Relaxed structures: Pnma Mg2SiO4(100) on P63/mmc MoTe2(0001)

3 cells of Mg2SiO4(100) on 8 of MoTe2(0001), with [010] along [1-100]; the film is strained by +3.4% and −0.2% in the plane and −1.0% along its normal. The learned potential PET-MAD placed the film on the substrate, for up to three pairs of terminations. DFT then relaxed up to 6 Å on each side of the interface, with the rest of the substrate held and the rest of the film rigid, and the same atoms of each slab alone.

The strained slab of Pnma Mg2SiO4(100) alone (48 Mg, 96 O and 24 Si atoms), relaxed in r2SCAN+rVV10:
168
Lattice="0 6.1415 0 -14.1833 0 0 0 0 32" pbc="T T F"
Mg -12.649 2.033 6.705
Mg -7.922 2.033 6.705
Mg -3.194 2.033 6.705
O -11.919 0.317 6.831
O -7.191 0.317 6.831
O -2.463 0.317 6.831
O -11.918 3.75 6.83
O -7.191 3.75 6.831
O -2.463 3.75 6.831
Si -12.549 5.104 7.496
Si -7.822 5.104 7.496
Si -3.094 5.104 7.496
O -14.138 5.104 7.677
O -9.411 5.104 7.677
O -4.683 5.104 7.677
O -14.072 2.033 7.967
O -9.344 2.033 7.967
O -4.617 2.033 7.967
Mg -10.543 0.435 8.471
Mg -5.815 0.435 8.471
Mg -1.087 0.435 8.471
Mg -10.543 3.631 8.472
Mg -5.815 3.631 8.472
Mg -1.087 3.631 8.472
O -11.831 5.104 9.011
O -7.103 5.104 9.011
O -2.375 5.104 9.011
O -11.718 2.033 9.347
O -6.991 2.033 9.347
O -2.263 2.033 9.347
Si -13.33 2.033 9.477
Si -8.602 2.033 9.477
Si -3.874 2.033 9.477
O -14.012 0.72 10.157
O -9.284 0.72 10.157
O -4.557 0.72 10.157
O -14.012 3.346 10.157
O -9.284 3.346 10.157
O -4.556 3.346 10.157
Mg -13.002 5.104 10.687
Mg -8.275 5.104 10.687
Mg -3.547 5.104 10.687
Mg -10.67 2.034 11.273
Mg -5.943 2.034 11.273
Mg -1.215 2.034 11.273
O -11.645 0.281 11.86
O -6.917 0.281 11.86
O -2.189 0.281 11.86
O -11.643 3.787 11.858
O -6.915 3.787 11.858
O -2.188 3.787 11.858
O -14.068 5.105 12.586
Si -10.955 5.104 12.555
O -9.34 5.105 12.586
Si -6.227 5.104 12.555
O -4.612 5.105 12.586
Si -1.499 5.104 12.555
O -9.54 2.035 12.938
O -4.812 2.035 12.938
O -0.084 2.035 12.938
Mg -12.962 0.498 13.496
Mg -8.235 0.498 13.496
Mg -3.507 0.498 13.496
Mg -12.962 3.569 13.496
Mg -8.234 3.569 13.496
Mg -3.506 3.569 13.496
O -11.657 5.104 14.054
O -6.929 5.104 14.054
O -2.201 5.104 14.054
O -11.856 2.035 14.406
Si -10.242 2.034 14.438
O -7.128 2.035 14.406
Si -5.514 2.034 14.438
O -2.4 2.035 14.406
Si -0.786 2.034 14.438
O -9.552 0.716 15.133
O -4.824 0.716 15.133
O -0.097 0.716 15.133
O -9.552 3.352 15.135
O -4.824 3.352 15.135
O -0.097 3.352 15.135
Mg -10.53 5.106 15.728
Mg -5.803 5.106 15.728
Mg -1.075 5.106 15.728
Mg -12.895 2.035 16.272
Mg -8.167 2.035 16.272
Mg -3.439 2.035 16.272
O -11.917 0.282 16.866
O -7.189 0.282 16.866
O -2.462 0.282 16.866
O -11.919 3.788 16.867
O -7.192 3.788 16.867
O -2.464 3.788 16.867
Si -12.608 5.106 17.563
O -9.495 5.106 17.594
Si -7.88 5.106 17.563
O -4.767 5.106 17.594
Si -3.152 5.106 17.563
O -0.039 5.106 17.594
O -14.022 2.034 17.946
O -9.294 2.034 17.946
O -4.567 2.034 17.946
Mg -10.6 0.5 18.505
Mg -5.872 0.5 18.505
Mg -1.145 0.5 18.505
Mg -10.6 3.57 18.504
Mg -5.873 3.57 18.504
Mg -1.145 3.57 18.504
O -11.906 5.107 19.062
O -7.178 5.107 19.062
O -2.45 5.107 19.062
Si -13.32 2.035 19.445
O -11.706 2.034 19.415
Si -8.593 2.035 19.445
O -6.978 2.034 19.415
Si -3.865 2.035 19.445
O -2.251 2.034 19.415
O -14.01 0.717 20.142
O -9.282 0.717 20.142
O -4.555 0.717 20.142
O -14.01 3.353 20.141
O -9.282 3.353 20.141
O -4.554 3.353 20.141
Mg -13.036 5.105 20.733
Mg -8.308 5.105 20.733
Mg -3.58 5.105 20.733
Mg -10.645 2.033 21.314
Mg -5.917 2.033 21.314
Mg -1.189 2.033 21.314
O -11.647 0.272 21.837
O -6.919 0.272 21.837
O -2.192 0.272 21.837
O -11.646 3.793 21.838
O -6.918 3.793 21.838
O -2.191 3.793 21.838
Si -10.961 5.104 22.521
Si -6.233 5.104 22.521
Si -1.506 5.104 22.521
O -14.078 5.105 22.643
O -9.35 5.105 22.643
O -4.623 5.105 22.643
O -9.471 2.034 22.981
O -4.744 2.034 22.981
O -0.016 2.034 22.981
Mg -12.912 0.555 23.524
Mg -8.184 0.555 23.524
Mg -3.457 0.555 23.524
Mg -12.912 3.513 23.524
Mg -8.185 3.513 23.524
Mg -3.457 3.513 23.524
O -11.704 5.105 24.029
O -6.977 5.105 24.029
O -2.249 5.105 24.029
O -11.78 2.034 24.311
O -7.053 2.034 24.311
O -2.325 2.034 24.311
Si -10.192 2.035 24.494
Si -5.465 2.035 24.494
Si -0.737 2.035 24.494
O -9.564 0.679 25.156
O -4.836 0.679 25.156
O -0.109 0.679 25.156
O -9.566 3.392 25.154
O -4.839 3.392 25.154
O -0.111 3.392 25.154
Mg -10.304 5.107 25.324
Mg -5.576 5.107 25.324
Mg -0.848 5.107 25.324
